Relaxed structures: Fm-3m Co(100) on Pnma BaCO3(101)

10 cells of Co(100) on 1 of BaCO3(101), with [01-3] along [010]; the film is strained by −1.6% and −3.9% in the plane and +3.0% along its normal. The learned potential PET-MAD placed the film on the substrate, for up to three pairs of terminations. DFT then relaxed up to 6 Å on each side of the interface, with the rest of the substrate held and the rest of the film rigid, and the same atoms of each slab alone.

The interface (Ba16C16Co70O48), relaxed in r2SCAN+rVV10:
150
Lattice="5.3228 0 0 0 10.9029 0 0 0 46.08" pbc="T T F"
O 2.86 10.708 6.836
O 5.108 10.702 6.846
C 3.984 0.339 7.135
Ba 1.323 2.091 7.201
O 3.985 1.497 7.747
O 0.213 4.519 7.652
O 2.439 4.506 7.666
C 1.327 5.086 7.926
Ba 1.328 8.829 7.941
O 1.331 6.248 8.524
O 3.989 8.286 8.789
Ba 3.989 5.659 9.55
C 3.989 9.294 9.585
O 1.33 2.111 9.82
O 2.875 9.822 9.964
O 5.105 9.817 9.969
Ba 3.992 1.452 10.529
C 1.33 3.216 10.497
O 0.215 3.75 10.848
O 2.446 3.745 10.854
O 2.871 7.011 11.868
O 5.113 7.011 11.868
C 3.992 7.542 12.241
Ba 1.331 9.323 12.191
O 0.21 0.952 12.732
O 2.452 0.952 12.732
O 3.992 8.628 12.944
C 1.331 1.482 13.106
Ba 1.331 5.095 13.052
O 1.331 2.512 13.89
O 3.992 4.622 13.96
C 3.992 5.652 14.744
Ba 3.992 2.038 14.798
O 1.331 9.408 14.906
O 2.871 6.181 15.118
O 5.113 6.181 15.118
C 1.331 10.495 15.61
Ba 3.992 8.714 15.659
O 0.21 0.122 15.982
O 2.452 0.122 15.982
O 2.871 3.404 16.998
O 5.113 3.404 16.998
Ba 1.331 5.716 17.322
C 3.992 3.935 17.371
O 0.21 8.248 17.862
O 2.452 8.248 17.862
O 3.992 5.021 18.074
Ba 1.331 1.488 18.182
C 1.331 8.778 18.236
O 1.331 9.807 19.02
O 3.992 1.014 19.09
C 3.992 2.044 19.875
Ba 3.992 9.334 19.928
O 1.331 5.801 20.036
O 2.871 2.574 20.248
O 5.113 2.574 20.248
C 1.331 6.887 20.74
Ba 3.992 5.106 20.789
O 0.214 7.41 21.111
O 2.449 7.407 21.112
O 2.87 10.678 22.103
O 5.108 10.68 22.105
C 3.989 0.326 22.42
Ba 1.324 2.111 22.396
O 3.986 1.472 23.024
O 2.461 4.629 23.078
O 0.221 4.65 23.072
Ba 1.35 8.727 23.408
C 1.345 5.138 23.478
O 1.352 6.114 24.324
O 4.03 8.179 24.337
C 4.024 9.315 24.977
O 1.25 2.264 25.09
Ba 4.008 5.695 25.179
O 5.133 9.899 25.25
O 2.902 9.867 25.273
Ba 3.966 1.375 25.639
C 1.342 3.231 25.925
O 2.509 3.63 26.307
O 0.27 3.772 26.407
Co 2.688 3.603 28.423
Co 0.468 4.663 28.377
Co 2.669 9.043 28.431
Co 0.514 10.122 28.44
Co 1.589 6.845 28.464
Co 4.794 7.933 28.474
Co 3.726 0.302 28.584
Co 1.612 1.367 28.551
Co 4.821 2.463 28.563
Co 3.713 5.807 28.556
Co 1.081 3.054 30.241
Co 4.261 4.137 30.241
Co 2.106 5.204 30.218
Co 0.01 6.311 30.242
Co 3.185 7.41 30.244
Co 1.069 8.49 30.22
Co 4.264 9.56 30.247
Co 0.011 0.842 30.278
Co 3.198 1.964 30.261
Co 2.123 10.643 30.258
Co 3.728 0.306 32.063
Co 1.604 1.4 32.068
Co 4.797 2.491 32.064
Co 2.665 3.588 32.062
Co 0.531 4.675 32.061
Co 3.722 5.766 32.052
Co 1.599 6.852 32.057
Co 4.795 7.935 32.059
Co 2.665 9.027 32.067
Co 0.534 10.113 32.071
Co 0.003 0.854 33.863
Co 3.196 1.945 33.863
Co 1.067 3.035 33.863
Co 4.261 4.125 33.863
Co 2.132 5.215 33.863
Co 0.003 6.306 33.863
Co 3.196 7.396 33.863
Co 1.067 8.486 33.863
Co 4.261 9.577 33.863
Co 2.132 10.667 33.863
Co 3.728 0.309 35.667
Co 1.599 1.399 35.667
Co 4.793 2.49 35.667
Co 2.664 3.58 35.667
Co 0.535 4.67 35.667
Co 3.728 5.761 35.667
Co 1.599 6.851 35.667
Co 4.793 7.941 35.667
Co 2.664 9.031 35.667
Co 0.535 10.122 35.667
Co 0.003 0.854 37.47
Co 3.196 1.945 37.47
Co 1.067 3.035 37.47
Co 4.261 4.125 37.47
Co 2.132 5.215 37.47
Co 0.003 6.306 37.47
Co 3.196 7.396 37.47
Co 1.067 8.486 37.47
Co 4.261 9.577 37.47
Co 2.132 10.667 37.47
Co 3.728 0.309 39.274
Co 1.599 1.399 39.274
Co 4.793 2.49 39.274
Co 2.664 3.58 39.274
Co 0.535 4.67 39.274
Co 3.728 5.761 39.274
Co 1.599 6.851 39.274
Co 4.793 7.941 39.274
Co 2.664 9.031 39.274
Co 0.535 10.122 39.274

The strained slab of Fm-3m Co(100) alone (Co70), relaxed in r2SCAN+rVV10:
70
Lattice="5.3228 0 0 0 10.9029 0 0 0 24" pbc="T T F"
Co 3.73 0.304 6.624
Co 1.601 1.394 6.624
Co 4.794 2.485 6.624
Co 2.665 3.575 6.624
Co 0.536 4.665 6.624
Co 3.73 5.755 6.624
Co 1.601 6.846 6.624
Co 4.794 7.936 6.624
Co 2.665 9.026 6.624
Co 0.536 10.117 6.624
Co 0.004 0.849 8.377
Co 3.197 1.939 8.377
Co 1.068 3.03 8.377
Co 4.262 4.12 8.377
Co 2.133 5.21 8.377
Co 0.004 6.301 8.377
Co 3.197 7.391 8.377
Co 1.068 8.481 8.377
Co 4.262 9.571 8.377
Co 2.133 10.662 8.377
Co 3.73 0.304 10.197
Co 1.601 1.394 10.197
Co 4.794 2.485 10.197
Co 2.665 3.575 10.197
Co 0.536 4.665 10.197
Co 3.73 5.755 10.197
Co 1.601 6.846 10.197
Co 4.794 7.936 10.197
Co 2.665 9.026 10.197
Co 0.536 10.117 10.197
Co 0.004 0.849 12
Co 3.197 1.939 12
Co 1.068 3.03 12
Co 4.262 4.12 12
Co 2.133 5.21 12
Co 0.004 6.301 12
Co 3.197 7.391 12
Co 1.068 8.481 12
Co 4.262 9.571 12
Co 2.133 10.662 12
Co 3.73 0.304 13.803
Co 1.601 1.394 13.803
Co 4.794 2.485 13.803
Co 2.665 3.575 13.803
Co 0.536 4.665 13.803
Co 3.73 5.755 13.803
Co 1.601 6.846 13.803
Co 4.794 7.936 13.803
Co 2.665 9.026 13.803
Co 0.536 10.117 13.803
Co 0.004 0.849 15.607
Co 3.197 1.939 15.607
Co 1.068 3.03 15.607
Co 4.262 4.12 15.607
Co 2.133 5.21 15.607
Co 0.004 6.301 15.607
Co 3.197 7.391 15.607
Co 1.068 8.481 15.607
Co 4.262 9.571 15.607
Co 2.133 10.662 15.607
Co 3.73 0.304 17.41
Co 1.601 1.394 17.41
Co 4.794 2.485 17.41
Co 2.665 3.575 17.41
Co 0.536 4.665 17.41
Co 3.73 5.755 17.41
Co 1.601 6.846 17.41
Co 4.794 7.936 17.41
Co 2.665 9.026 17.41
Co 0.536 10.117 17.41
